Relaxed crystal structures

CsMg4As3 (P4/mmm), relaxed in r2SCAN+rVV10:
{"group": "P4/mmm", "cell": {"a": 4.459, "c": 10.688}, "sites": [["Cs", "1a", 0, 0, 0], ["Mg", "4i", 0, 0.5, 0.3431], ["As", "1b", 0, 0, 0.5], ["As", "2h", 0.5, 0.5, 0.2178]]}

NaMgAs (P4/nmm), relaxed in r2SCAN+rVV10:
{"group": "P4/nmm", "origin": 2, "cell": {"a": 4.378, "c": 7.083}, "sites": [["Mg", "2a", 0.75, 0.25, 0], ["As", "2c", 0.25, 0.25, 0.2166], ["Na", "2c", 0.25, 0.25, 0.6329]]}

Mg5SiAs2 (I-4m2), relaxed in r2SCAN+rVV10:
{"group": "I-4m2", "cell": {"a": 4.414, "c": 18.672}, "sites": [["Si", "2a", 0, 0, 0], ["Mg", "4f", 0, 0.5, 0.0795], ["Mg", "4f", 0, 0.5, 0.9095], ["Mg", "2c", 0, 0.5, 0.25], ["As", "4e", 0, 0, 0.3344]]}

LaMg3As3 (R3m), relaxed in r2SCAN+rVV10:
{"group": "R3m", "cell": {"a": 4.353, "c": 32.275}, "sites": [["La", "3a", 0, 0, 0], ["As", "3a", 0, 0, 0.7241], ["As", "3a", 0, 0, 0.5], ["As", "3a", 0, 0, 0.2801], ["Mg", "3a", 0, 0, 0.421], ["Mg", "3a", 0, 0, 0.8211], ["Mg", "3a", 0, 0, 0.5787]]}

YMg3As3 (R3m), relaxed in r2SCAN+rVV10:
{"group": "R3m", "cell": {"a": 4.266, "c": 31.69}, "sites": [["Y", "3a", 0, 0, 0], ["As", "3a", 0, 0, 0.7209], ["As", "3a", 0, 0, 0.4998], ["As", "3a", 0, 0, 0.2831], ["Mg", "3a", 0, 0, 0.4192], ["Mg", "3a", 0, 0, 0.8196], ["Mg", "3a", 0, 0, 0.5799]]}

LiMgAs (P4/nmm), relaxed in r2SCAN:
{"group": "P4/nmm", "origin": 2, "cell": {"a": 4.392, "c": 6.198}, "sites": [["Mg", "2a", 0.75, 0.25, 0], ["Li", "2b", 0.75, 0.25, 0.5], ["As", "2c", 0.25, 0.25, 0.2454]]}

LiMgAs (P4/nmm), relaxed in r2SCAN+rVV10:
{"group": "P4/nmm", "origin": 2, "cell": {"a": 4.381, "c": 6.175}, "sites": [["Mg", "2a", 0.75, 0.25, 0], ["Li", "2b", 0.75, 0.25, 0.5], ["As", "2c", 0.25, 0.25, 0.2463]]}

ThMg4As4 (P-3m1), relaxed in r2SCAN+rVV10:
{"group": "P-3m1", "cell": {"a": 4.306, "c": 14.177}, "sites": [["Th", "1a", 0, 0, 0], ["As", "2d", "1/3", "2/3", 0.1192], ["Mg", "2d", "1/3", "2/3", 0.7912], ["As", "2d", "1/3", "2/3", 0.6171], ["Mg", "2d", "1/3", "2/3", 0.4245]]}

LaMg3As3 (R3m), relaxed in r2SCAN:
{"group": "R3m", "cell": {"a": 4.322, "c": 30.75}, "sites": [["La", "3a", 0, 0, 0], ["As", "3a", 0, 0, 0.3864], ["As", "3a", 0, 0, 0.1528], ["As", "3a", 0, 0, 0.6022], ["Mg", "3a", 0, 0, 0.7637], ["Mg", "3a", 0, 0, 0.5093], ["Mg", "3a", 0, 0, 0.2396]]}

LaMg3As3 (R3m), relaxed in r2SCAN+rVV10:
{"group": "R3m", "cell": {"a": 4.311, "c": 30.61}, "sites": [["La", "3a", 0, 0, 0], ["As", "3a", 0, 0, 0.3865], ["As", "3a", 0, 0, 0.1525], ["As", "3a", 0, 0, 0.6023], ["Mg", "3a", 0, 0, 0.7637], ["Mg", "3a", 0, 0, 0.5093], ["Mg", "3a", 0, 0, 0.2396]]}
